Relaxed structures from a DFT study of these cases:
- W on In's site with added H near the interface of amorphous Al2O3 on amorphous In3GaZn2O8
- W on In's site near the interface of amorphous Al2O3 on amorphous In3GaZn2O8

They can include metastable forms and reference structures, such as a clean host or a free molecule. Learned potentials proposed many of the starting structures, and made any amorphous part.

A periodic cell (Al52Ga10HIn29O158WZn20, charge +2), relaxed in r2SCAN:
271
Lattice="11 0 0 0 11 0 0 0 26.1985" pbc="T T T"
O 0.318 10.06 0.224
O 7.534 9.474 0.26
In 8.242 3.519 0.394
In 2.561 3.771 0.635
O 5.545 7.159 0.616
Zn 6.903 0.234 0.789
Zn 3.581 0.352 0.772
O 9.226 5.184 1.015
Ga 5.739 5.278 1.043
In 3.477 7.462 1.108
In 9.395 9.107 1.075
O 5.981 3.213 1.151
O 1.325 7.735 1.175
O 3.861 5.229 1.425
In 0.09 6.04 1.418
Zn 0.062 2.477 1.605
O 9.203 2.245 1.703
O 3.282 9.68 1.733
O 3.307 2.061 1.907
Zn 1.349 9.704 1.955
O 1.053 4.016 2.284
O 5.843 0.127 2.436
O 9.459 7.506 2.428
O 0.881 0.825 2.514
O 8.873 10.522 2.576
Zn 8.463 5.747 2.708
In 5.341 2.144 2.783
O 6.53 5.644 2.764
O 3.968 7.281 3.176
Ga 10.363 0.143 3.439
Ga 2.336 1.569 3.446
Zn 4.144 5.209 3.415
Zn 8.9 2.775 3.511
In 4.316 9.485 3.548
O 0.59 6.547 3.648
O 0.266 9.483 3.649
O 7.192 2.015 3.898
O 9.465 4.543 4.021
Ga 10.218 7.773 4.131
In 7.296 10.724 4.095
O 4.707 3.535 4.219
O 6.181 8.949 4.197
O 3.488 0.361 4.269
In 0.669 4.473 4.331
Zn 2.337 7.153 4.281
O 10.075 1.522 4.575
In 6.438 6.922 4.556
O 2.685 5.326 4.849
O 1.789 2.599 4.881
O 8.565 7.168 5.041
O 2.991 8.731 5.234
Zn 1.227 9.531 5.37
In 6.349 2.901 5.592
O 8.777 10.202 5.647
O 6.868 5.014 5.669
O 6.29 0.536 5.853
O 10.874 8.159 5.926
Zn 4.267 0.533 6.008
In 3.198 3.874 6.143
In 8.976 5.048 6.051
O 0.116 4.864 6.338
In 9.224 1.095 6.436
O 5.306 7.04 6.353
Zn 1.25 1.581 6.506
O 4.561 2.379 6.623
O 8.167 2.969 6.741
In 8.899 8.443 6.856
O 1.363 10.659 6.894
Zn 0.421 6.605 7.049
In 3.911 8.29 7.114
Zn 5.909 5.492 7.3
O 10.699 1.889 7.549
O 4.384 10.345 7.619
O 2.167 2.863 7.72
O 9.374 6.485 7.668
In 6.505 10.845 7.8
O 1.832 7.775 7.894
O 4.236 4.72 8.069
O 7.235 8.89 8.1
Ga 1.01 9.495 8.239
O 8.393 0.599 8.353
In 4.026 2.534 8.686
In 7.824 2.765 8.843
O 10.26 9.207 8.839
O 5.971 1.647 8.907
O 6.898 4.803 8.918
In 0.427 3.049 9.055
Zn 8.698 5.619 9.253
O 4.388 8.132 9.283
O 9.507 3.873 9.689
Zn 2.368 7.56 9.821
In 4.032 10.198 9.803
O 1.912 9.678 9.891
O 3.264 1.11 10.042
In 4.984 5.103 9.994
In 6.583 8.303 9.954
In 9.351 0.089 10.105
O 10.885 1.413 10.414
O 1.898 3.73 10.376
O 8.552 7.234 10.422
Ga 10.223 8.076 10.373
Zn 1.491 0.455 10.684
O 4.693 3.212 10.722
O 0.642 6.943 10.651
O 6.035 10.279 10.664
O 8.008 1.679 10.844
Zn 6.028 1.583 10.926
O 3.376 6.351 11.118
O 6.019 6.539 11.071
O 9.941 9.575 11.515
Ga 3.059 2.717 11.573
In 9.291 2.943 11.832
In 1.429 5.262 11.767
Zn 7.945 6.358 12.119
W 4.595 7.404 12.197
O 3.907 9.258 12.205
O 2.14 1.26 12.363
O 10.846 4.069 12.442
O 7.953 4.532 12.56
O 5.272 1.284 12.699
Zn 5.587 10.383 12.677
O 2.903 4.094 12.825
O 10.025 1.409 13.292
O 8.528 7.791 13.325
Ga 9.867 9.087 13.306
O 5.81 7.206 13.441
Ga 0.84 1.455 13.62
In 2.333 9.519 13.599
H 2.615 6.621 13.722
O 3.19 7.408 13.683
O 0.526 8.393 13.771
O 0.983 5.718 14.044
Ga 5.874 2.13 14.177
Al 10.998 4.266 14.17
O 5.683 3.961 14.259
Al 7.539 4.258 14.26
O 7.693 2.446 14.437
Zn 3.821 4.416 14.398
O 6.241 10.226 14.538
O 1.262 10.961 14.615
O 0.938 2.9 14.742
In 7.108 8.334 14.719
O 9.37 9.959 14.866
O 9.444 4.546 14.97
Al 0.644 7.125 15.005
In 9.127 1.109 15.204
O 7.289 5.745 15.38
O 3.024 9.306 15.621
O 5.21 1.521 15.847
O 3.99 5.81 15.878
O 10.097 7.266 15.861
Al 8.963 5.908 16.019
Al 3.601 7.646 16.072
O 5.544 7.666 16.063
O 1.876 6.912 16.224
Al 6.075 10.978 16.166
O 3.014 3.532 16.264
Al 1.825 10.496 16.29
Al 5.733 5.828 16.397
Al 9.711 8.996 16.356
Al 1.208 2.636 16.516
O 7.731 0.388 16.706
O 10.367 2.055 16.683
Al 2.322 5.186 16.699
O 8.024 8.504 16.686
O 2.059 1.136 16.861
Al 4.525 2.817 16.932
O 0.273 9.691 16.939
O 0.625 4.325 17.006
O 5.709 4.153 17.189
O 5.44 9.845 17.375
Al 9.73 3.521 17.455
O 8.861 5.103 17.562
Al 6.489 8.266 17.559
O 7.994 2.84 17.84
O 3.791 7.775 17.931
O 6.59 6.375 17.989
Al 7.216 4.42 18.141
O 2.564 10.235 18.166
Al 7.849 1.165 18.311
O 4.197 2.003 18.435
O 2.514 5.314 18.449
Al 4.075 9.434 18.417
Al 2.518 1.129 18.707
Al 0.796 9.611 18.684
O 1.397 2.578 18.769
Al 2.659 6.955 19.017
Al 1.088 4.372 19.117
O 6.434 0.565 19.184
O 10.17 3.473 19.212
O 1.286 8.002 19.19
O 9.296 0.846 19.312
O 6.764 8.537 19.289
O 10.105 9.089 19.265
O 0.001 5.75 19.449
O 0.78 0.209 19.543
Al 10.854 1.829 19.535
Al 7.169 6.794 19.722
O 7.464 4.734 19.886
Al 10.618 7.438 19.929
Al 5.05 1.541 19.972
Al 9.396 5.036 19.979
O 8.883 6.808 20.042
O 4.491 9.372 20.176
Al 6.339 9.998 20.345
Al 9.427 10.346 20.269
O 3.325 0.875 20.383
O 3.396 6.782 20.59
O 1.812 4.311 20.903
O 5.889 6.393 20.895
O 5.875 2.839 20.963
O 7.935 10.224 21.1
O 0.41 1.904 21.263
Al 6.088 4.636 21.341
Al 4.795 7.766 21.349
O 5.525 0.379 21.409
Al 0.917 0.192 21.471
O 2.037 9.829 21.546
Al 3.75 10.493 21.51
O 0.109 7.432 21.638
O 9.803 4.641 21.651
Al 2.905 5.495 21.68
O 10.376 10.405 21.733
O 6.135 8.8 21.993
Al 1.332 3.094 22.095
O 4.325 4.569 22.221
Al 6.472 1.689 22.307
Al 1.66 8.162 22.408
Al 0.072 5.762 22.55
O 3.579 8.299 22.603
O 8.135 2.282 22.69
Al 7.525 9.577 22.693
O 7.146 4.849 22.833
O 1.848 6.311 22.826
O 2.723 2.402 23.004
Al 8.773 4.071 22.979
O 0.613 4.052 23.336
O 3.935 10.918 23.314
O 0.966 0.417 23.431
Al 10.419 10.009 23.441
Al 4.101 3.386 23.519
O 8.952 8.902 23.495
O 6.998 0.088 23.59
O 5.551 2.382 23.691
O 9.796 5.881 23.803
Al 2.597 0.855 23.892
O 0.707 8.81 23.874
O 4.971 6.455 24.05
Al 6.511 5.767 24.23
Al 4.1 7.915 24.227
Al 8.494 1.485 24.267
Al 9.213 7.376 24.439
Al 5.37 10.809 24.361
O 9.794 0.318 24.587
O 9.305 3.352 24.602
O 7.513 7.117 24.848
O 5.341 9.105 24.833
Al 0.03 3.865 24.965
O 3.976 3.393 25.299
Al 0.482 0.61 25.387
O 2.775 8.039 25.36
O 2.3 0.608 25.568
Al 5.658 2.599 25.593
O 6.555 4.605 25.566
Al 0.985 8.403 25.634
O 7.423 1.786 25.664
O 5.151 0.773 25.842
O 10.235 7.752 25.824
Al 6.512 8.215 25.831
O 0.432 2.345 25.854
O 0.99 4.963 25.97

A periodic cell (Al52Ga10HIn29O158WZn20, charge +3, net moment 1 μB), relaxed in r2SCAN:
271
Lattice="11 0 0 0 11 0 0 0 26.1985" pbc="T T T"
O 0.339 10.117 0.211
In 8.296 3.493 0.322
O 7.523 9.45 0.262
In 2.533 3.769 0.599
O 5.576 7.105 0.609
Zn 6.876 0.197 0.826
Zn 3.553 0.383 0.76
O 9.236 5.175 1.004
Ga 5.737 5.226 1.054
In 3.501 7.443 1.087
In 9.389 9.148 1.098
O 5.975 3.186 1.171
O 1.352 7.771 1.2
O 3.856 5.206 1.423
In 0.081 6.084 1.397
Zn 0.043 2.526 1.56
O 9.189 2.249 1.718
O 3.276 9.704 1.706
O 3.303 2.072 1.917
Zn 1.342 9.745 1.942
O 1.046 4.026 2.285
O 9.393 7.52 2.436
O 5.822 0.105 2.481
O 0.858 0.851 2.506
O 8.812 10.558 2.578
Zn 8.434 5.74 2.672
In 5.319 2.138 2.809
O 6.506 5.615 2.802
O 3.992 7.279 3.153
Ga 10.319 0.2 3.4
Ga 2.317 1.577 3.437
Zn 4.132 5.204 3.404
Zn 8.849 2.788 3.509
In 4.328 9.529 3.492
O 0.537 6.551 3.626
O 0.187 9.508 3.61
O 7.159 2 3.947
O 9.415 4.551 4.027
Zn 2.301 7.15 4.147
Ga 10.172 7.782 4.119
In 7.268 10.713 4.142
O 3.492 0.396 4.286
O 4.682 3.538 4.26
In 0.628 4.475 4.309
O 6.133 8.946 4.281
O 10.043 1.539 4.59
In 6.408 6.91 4.581
O 2.658 5.354 4.846
O 1.759 2.6 4.874
O 8.538 7.174 5.07
O 2.918 8.755 5.085
Zn 1.168 9.575 5.287
In 6.328 2.9 5.632
O 6.827 5.021 5.743
O 8.744 10.209 5.68
O 6.225 0.515 5.9
O 10.877 8.169 5.915
Zn 4.228 0.531 6.057
In 3.179 3.844 6.075
In 8.948 5.064 6.053
O 0.086 4.845 6.324
O 5.266 7.035 6.417
In 9.216 1.102 6.455
Zn 1.253 1.57 6.492
O 4.54 2.388 6.679
O 8.161 2.964 6.777
O 1.503 10.637 6.825
In 3.805 8.305 6.91
In 8.905 8.443 6.861
Zn 0.422 6.596 6.998
Zn 5.858 5.475 7.375
O 10.749 1.672 7.638
O 2.136 2.907 7.688
O 9.395 6.489 7.677
O 4.373 10.197 7.702
In 6.479 10.814 7.83
O 1.9 7.781 7.856
O 7.219 8.855 8.09
O 4.243 4.758 8.23
Ga 1.025 9.526 8.178
O 8.352 0.587 8.364
In 3.979 2.628 8.736
O 10.277 9.197 8.788
In 7.773 2.744 8.873
O 5.904 1.601 8.951
O 6.919 4.805 8.993
In 0.424 3.001 9.053
Zn 8.758 5.572 9.246
O 9.518 3.82 9.659
Zn 2.307 7.526 9.792
O 1.895 9.691 9.816
O 4.426 8.134 9.896
In 4.039 10.26 9.877
In 6.77 8.277 9.983
In 9.345 0.091 10.094
O 3.223 1.149 10.054
In 5.071 5.101 10.155
Ga 10.261 8.076 10.335
O 1.914 3.65 10.375
O 8.608 7.194 10.426
O 10.86 1.41 10.473
O 0.63 6.897 10.602
Zn 1.457 0.417 10.691
O 6.116 10.182 10.706
O 7.988 1.665 10.849
O 4.715 3.197 10.793
Zn 6.023 1.601 10.974
O 3.308 6.275 11.153
O 6.042 6.618 11.232
O 9.927 9.552 11.486
Ga 3.057 2.636 11.599
In 9.303 2.899 11.832
In 1.451 5.198 11.755
W 4.431 7.683 11.902
O 3.609 9.456 12.018
Zn 7.994 6.328 12.144
O 2.113 1.174 12.39
O 10.844 4.049 12.42
O 7.928 4.487 12.507
O 5.26 1.229 12.72
Zn 5.696 10.357 12.755
O 2.877 3.997 12.85
O 5.786 8.279 12.988
O 10.01 1.392 13.306
O 8.567 7.742 13.345
Ga 9.885 9.064 13.291
O 3.312 7.418 13.55
Ga 0.819 1.454 13.642
H 2.739 6.632 13.569
In 2.322 9.599 13.615
O 0.574 8.394 13.71
O 0.995 5.709 13.995
Al 10.993 4.269 14.147
Ga 5.879 2.088 14.199
O 5.678 3.928 14.221
Al 7.534 4.233 14.221
O 7.694 2.43 14.447
Zn 3.808 4.353 14.408
O 6.39 10.361 14.614
In 7.102 8.383 14.677
O 1.223 10.97 14.661
O 0.918 2.905 14.75
O 9.395 9.939 14.848
O 9.421 4.572 14.889
Al 0.669 7.119 14.95
In 9.119 1.088 15.224
O 7.259 5.77 15.285
O 3.027 9.307 15.591
O 3.998 5.813 15.842
O 10.124 7.258 15.812
O 5.229 1.534 15.891
Al 8.945 5.928 15.944
O 5.553 7.674 15.988
Al 3.619 7.651 16.057
Al 6.13 0.017 16.238
O 1.896 6.919 16.173
O 3.014 3.536 16.261
Al 9.727 8.974 16.337
Al 1.825 10.492 16.316
Al 5.739 5.829 16.359
Al 1.191 2.638 16.529
O 10.356 2.07 16.696
Al 2.32 5.194 16.68
O 8.041 8.47 16.655
O 7.79 0.382 16.778
O 2.052 1.139 16.874
Al 4.525 2.831 16.947
O 0.623 4.335 17.01
O 0.274 9.677 16.952
O 5.718 4.163 17.167
O 5.455 9.834 17.372
Al 9.72 3.531 17.476
O 8.836 5.1 17.479
Al 6.504 8.261 17.533
O 7.99 2.843 17.876
O 3.808 7.777 17.907
O 6.587 6.387 17.956
Al 7.221 4.43 18.124
O 2.574 10.223 18.154
Al 7.87 1.177 18.365
O 4.187 2.014 18.445
O 2.515 5.327 18.428
Al 4.091 9.432 18.418
Al 2.507 1.126 18.716
Al 0.798 9.606 18.697
O 1.39 2.585 18.769
Al 2.677 6.96 19.005
Al 1.097 4.382 19.111
O 6.434 0.555 19.198
O 10.158 3.486 19.236
O 1.297 7.994 19.191
O 6.781 8.535 19.271
O 10.121 9.09 19.296
O 9.307 0.856 19.366
O 0.8 0.215 19.544
Al 10.861 1.838 19.549
O 0.001 5.742 19.484
Al 7.181 6.795 19.705
O 7.473 4.744 19.872
Al 10.63 7.436 19.949
Al 5.039 1.523 19.963
Al 9.401 5.04 20.038
O 8.89 6.81 20.055
O 4.504 9.361 20.176
Al 9.437 10.341 20.297
O 3.336 0.849 20.382
Al 6.352 9.978 20.353
O 3.425 6.776 20.569
O 5.874 2.833 20.94
O 1.839 4.305 20.881
O 5.904 6.388 20.882
O 7.943 10.205 21.122
O 0.421 1.907 21.272
Al 6.079 4.637 21.322
Al 4.808 7.755 21.338
O 5.526 0.359 21.428
Al 0.924 0.194 21.484
Al 3.754 10.465 21.529
O 2.038 9.824 21.557
O 9.757 4.667 21.734
Al 2.931 5.488 21.656
O 0.125 7.421 21.656
O 10.389 10.402 21.753
O 6.153 8.773 21.985
Al 1.373 3.09 22.085
O 4.342 4.557 22.207
Al 6.421 1.694 22.273
Al 1.678 8.158 22.418
Al 0.132 5.762 22.581
O 3.608 8.308 22.594
O 8.112 2.153 22.683
Al 7.552 9.507 22.698
O 7.142 4.781 22.817
O 1.909 6.324 22.809
Al 8.701 3.881 22.917
O 2.763 2.382 22.971
O 0.687 4.068 23.313
O 3.933 10.896 23.343
O 0.972 0.422 23.445
Al 4.115 3.383 23.517
O 8.989 8.86 23.504
Al 10.449 9.991 23.457
O 5.559 2.36 23.691
O 7.018 10.994 23.65
Al 2.605 0.868 23.899
O 0.735 8.803 23.891
O 10.097 5.929 24.002
O 5.012 6.43 24.035
Al 8.352 1.252 24.243
Al 6.543 5.717 24.228
Al 4.114 7.875 24.215
Al 5.362 10.756 24.391
Al 9.287 7.363 24.492
O 9.783 0.288 24.586
O 9.272 3.462 24.559
O 7.57 7.058 24.841
O 5.357 9.052 24.838
Al 10.965 4.078 24.905
O 3.985 3.384 25.294
Al 0.457 0.702 25.37
O 2.795 8.025 25.358
O 2.279 0.735 25.581
Al 5.663 2.589 25.606
O 6.553 4.551 25.565
O 7.422 1.749 25.67
Al 1.009 8.436 25.655
O 0.36 2.455 25.809
Al 6.542 8.159 25.819
O 5.153 0.748 25.855
O 10.25 7.806 25.898
O 1.025 5.033 25.98

A periodic cell (Al52Ga10HIn29O158WZn20, charge +4), relaxed in r2SCAN:
271
Lattice="11 0 0 0 11 0 0 0 26.1985" pbc="T T T"
O 0.32 10.066 0.226
O 7.531 9.473 0.267
In 8.246 3.516 0.389
In 2.555 3.775 0.621
O 5.547 7.147 0.602
Zn 6.893 0.229 0.792
Zn 3.582 0.351 0.768
O 9.216 5.182 1.023
Ga 5.735 5.271 1.036
In 3.485 7.461 1.105
In 9.395 9.121 1.071
O 5.989 3.22 1.155
O 1.337 7.739 1.183
O 3.858 5.225 1.425
In 0.076 6.058 1.396
Zn 0.06 2.503 1.59
O 9.206 2.24 1.708
O 3.28 9.683 1.738
O 3.306 2.064 1.909
Zn 1.346 9.709 1.946
O 1.049 4.03 2.287
O 9.441 7.514 2.425
O 5.827 0.125 2.45
O 0.866 0.838 2.503
O 8.851 10.528 2.584
Zn 8.438 5.765 2.695
In 5.335 2.149 2.774
O 6.506 5.638 2.785
O 3.989 7.277 3.18
Ga 10.345 0.173 3.413
Ga 2.321 1.571 3.43
Zn 4.133 5.2 3.402
Zn 8.891 2.786 3.502
In 4.314 9.501 3.544
O 0.233 9.496 3.63
O 0.572 6.561 3.662
O 7.186 2.023 3.903
O 9.437 4.553 4.025
Ga 10.203 7.789 4.118
In 7.277 10.732 4.092
O 4.677 3.519 4.235
Zn 2.334 7.15 4.242
O 3.442 0.357 4.289
In 0.638 4.487 4.32
O 6.158 8.963 4.253
O 10.069 1.529 4.591
In 6.392 6.925 4.558
O 1.758 2.594 4.875
O 2.666 5.33 4.851
O 8.541 7.168 5.04
O 2.986 8.716 5.218
Zn 1.236 9.544 5.3
In 6.338 2.906 5.587
O 6.827 5.014 5.712
O 8.709 10.229 5.686
O 6.233 0.567 5.843
O 10.856 8.189 5.931
Zn 4.223 0.566 6.015
In 8.943 5.075 6.035
In 3.176 3.825 6.07
In 9.208 1.117 6.44
O 0.079 4.84 6.35
O 5.308 7.051 6.399
Zn 1.219 1.565 6.481
O 4.56 2.411 6.676
O 8.154 2.983 6.773
In 8.864 8.443 6.821
O 1.419 10.65 6.83
Zn 0.403 6.601 7.003
In 3.871 8.276 7.094
Zn 5.849 5.474 7.331
O 10.721 1.706 7.649
O 4.364 10.331 7.625
O 2.138 2.874 7.702
O 9.359 6.504 7.672
In 6.48 10.84 7.757
O 1.814 7.775 7.873
O 7.226 8.904 8.099
Ga 0.965 9.496 8.145
O 4.202 4.76 8.189
O 8.325 0.628 8.351
In 3.986 2.624 8.721
In 7.752 2.76 8.85
O 10.229 9.229 8.822
O 5.89 1.622 8.959
In 0.412 3.055 9.019
O 6.857 4.853 9.006
Zn 8.703 5.595 9.222
O 4.365 8.095 9.316
O 9.484 3.844 9.654
In 3.997 10.226 9.747
Zn 2.294 7.573 9.796
O 1.881 9.743 9.777
In 6.549 8.195 9.88
In 9.352 0.071 10.038
O 3.251 1.171 10.132
In 4.966 5.184 10.083
Ga 10.177 8.058 10.327
O 1.893 3.667 10.393
O 8.483 7.208 10.416
O 10.829 1.442 10.48
Zn 1.426 0.452 10.627
O 0.593 6.92 10.613
O 5.936 10.082 10.692
O 4.72 3.279 10.833
O 7.966 1.638 10.853
Zn 6 1.686 10.946
O 3.304 6.378 11.172
O 5.857 6.639 11.339
O 9.887 9.543 11.49
Ga 3.04 2.61 11.569
In 9.325 2.892 11.75
In 1.441 5.234 11.788
O 3.402 9.129 11.97
Zn 7.952 6.336 12.124
W 4.326 7.571 12.297
O 2.079 1.028 12.443
O 10.861 3.996 12.42
O 7.906 4.48 12.496
O 5.263 1.236 12.699
Zn 5.864 10.422 12.664
O 2.898 3.963 12.828
H 5.407 3.954 12.996
O 5.791 8.455 12.98
O 9.943 1.438 13.335
Ga 9.887 9.023 13.275
O 8.545 7.713 13.363
In 2.22 9.847 13.534
Ga 0.749 1.486 13.648
O 0.628 8.429 13.65
O 3.667 7.05 13.808
O 0.971 5.708 13.935
O 5.555 3.88 13.956
Al 0.005 4.266 14.142
Ga 5.906 1.973 14.228
Al 7.704 4.234 14.23
Zn 3.569 4.38 14.5
O 7.642 2.478 14.554
O 6.436 10.507 14.605
O 1.089 0.022 14.73
O 0.963 2.924 14.741
In 7.135 8.503 14.68
O 9.362 9.898 14.835
O 9.435 4.595 14.87
Al 0.729 7.132 14.88
In 9.115 1.068 15.256
O 7.239 5.678 15.272
O 2.989 9.291 15.447
O 10.168 7.256 15.747
O 5.208 1.556 15.907
O 4.011 5.756 15.939
Al 8.941 5.971 15.934
O 5.578 7.665 15.931
Al 3.625 7.619 15.986
O 1.909 6.902 16.137
Al 6.134 0.05 16.288
O 2.995 3.535 16.289
Al 9.758 8.941 16.327
Al 1.825 10.479 16.32
Al 5.749 5.827 16.376
Al 1.202 2.629 16.544
O 8.069 8.396 16.64
O 10.371 2.077 16.67
Al 2.28 5.205 16.735
O 7.806 0.367 16.799
O 2.082 1.132 16.867
O 0.284 9.656 16.946
Al 4.51 2.842 16.987
O 0.605 4.343 16.96
O 5.754 4.128 17.112
O 5.454 9.808 17.332
Al 9.76 3.554 17.458
O 8.845 5.11 17.451
Al 6.51 8.238 17.518
O 8.027 2.841 17.858
O 6.577 6.378 17.939
O 3.807 7.764 17.863
Al 7.242 4.413 18.104
O 2.589 10.196 18.108
Al 7.885 1.187 18.384
Al 4.101 9.408 18.406
O 4.188 2.028 18.473
O 2.496 5.323 18.465
Al 2.51 1.12 18.724
O 1.398 2.599 18.735
Al 0.81 9.6 18.696
Al 2.696 6.965 19.015
O 6.424 0.558 19.157
O 10.184 3.491 19.215
Al 1.092 4.38 19.174
O 1.31 7.991 19.186
O 6.777 8.527 19.248
O 10.131 9.093 19.282
O 9.326 0.856 19.359
O 0.83 0.224 19.51
Al 10.871 1.839 19.54
O 10.994 5.752 19.451
Al 7.178 6.786 19.706
O 7.481 4.749 19.844
Al 10.63 7.438 19.94
Al 5.05 1.526 19.993
Al 9.398 5.044 20.011
O 8.888 6.816 20.037
O 4.503 9.35 20.158
Al 6.345 9.971 20.342
Al 9.438 10.337 20.288
O 3.333 0.841 20.383
O 3.423 6.774 20.587
O 1.823 4.309 20.913
O 5.903 6.377 20.876
O 5.899 2.826 20.961
O 7.939 10.215 21.093
O 0.441 1.907 21.251
Al 6.089 4.625 21.343
O 5.538 0.36 21.403
Al 4.815 7.741 21.365
Al 0.938 0.196 21.481
O 2.032 9.814 21.528
Al 3.756 10.451 21.52
O 0.117 7.425 21.645
O 9.808 4.641 21.67
Al 2.922 5.494 21.686
O 10.393 10.413 21.736
O 6.156 8.785 21.971
Al 1.349 3.089 22.11
O 4.338 4.557 22.213
Al 6.484 1.67 22.312
Al 1.664 8.164 22.411
Al 0.089 5.763 22.571
O 3.595 8.327 22.59
O 8.146 2.267 22.69
Al 7.535 9.568 22.693
O 7.156 4.841 22.824
O 1.87 6.32 22.827
O 2.74 2.398 23.001
Al 8.769 4.044 22.978
O 0.633 4.058 23.34
O 3.944 10.915 23.315
O 0.983 0.423 23.422
Al 10.43 10.011 23.444
Al 4.115 3.38 23.519
O 8.964 8.9 23.496
O 7.006 0.082 23.587
O 5.56 2.371 23.691
O 9.831 5.881 23.834
Al 2.611 0.856 23.895
O 0.717 8.813 23.877
O 4.99 6.474 23.994
Al 6.52 5.768 24.221
Al 4.108 7.924 24.219
Al 8.5 1.475 24.272
Al 9.227 7.375 24.447
Al 5.378 10.811 24.366
O 9.808 0.32 24.589
O 9.307 3.348 24.602
O 7.524 7.112 24.848
O 5.353 9.105 24.83
Al 0.026 3.886 24.961
O 3.984 3.393 25.298
Al 0.488 0.621 25.39
O 2.786 8.037 25.358
O 2.303 0.611 25.569
Al 5.666 2.602 25.591
O 6.549 4.6 25.556
Al 0.996 8.407 25.636
O 7.427 1.782 25.668
O 5.157 0.773 25.85
O 0.444 2.361 25.849
O 10.245 7.752 25.838
Al 6.52 8.21 25.827
O 0.989 4.976 25.971
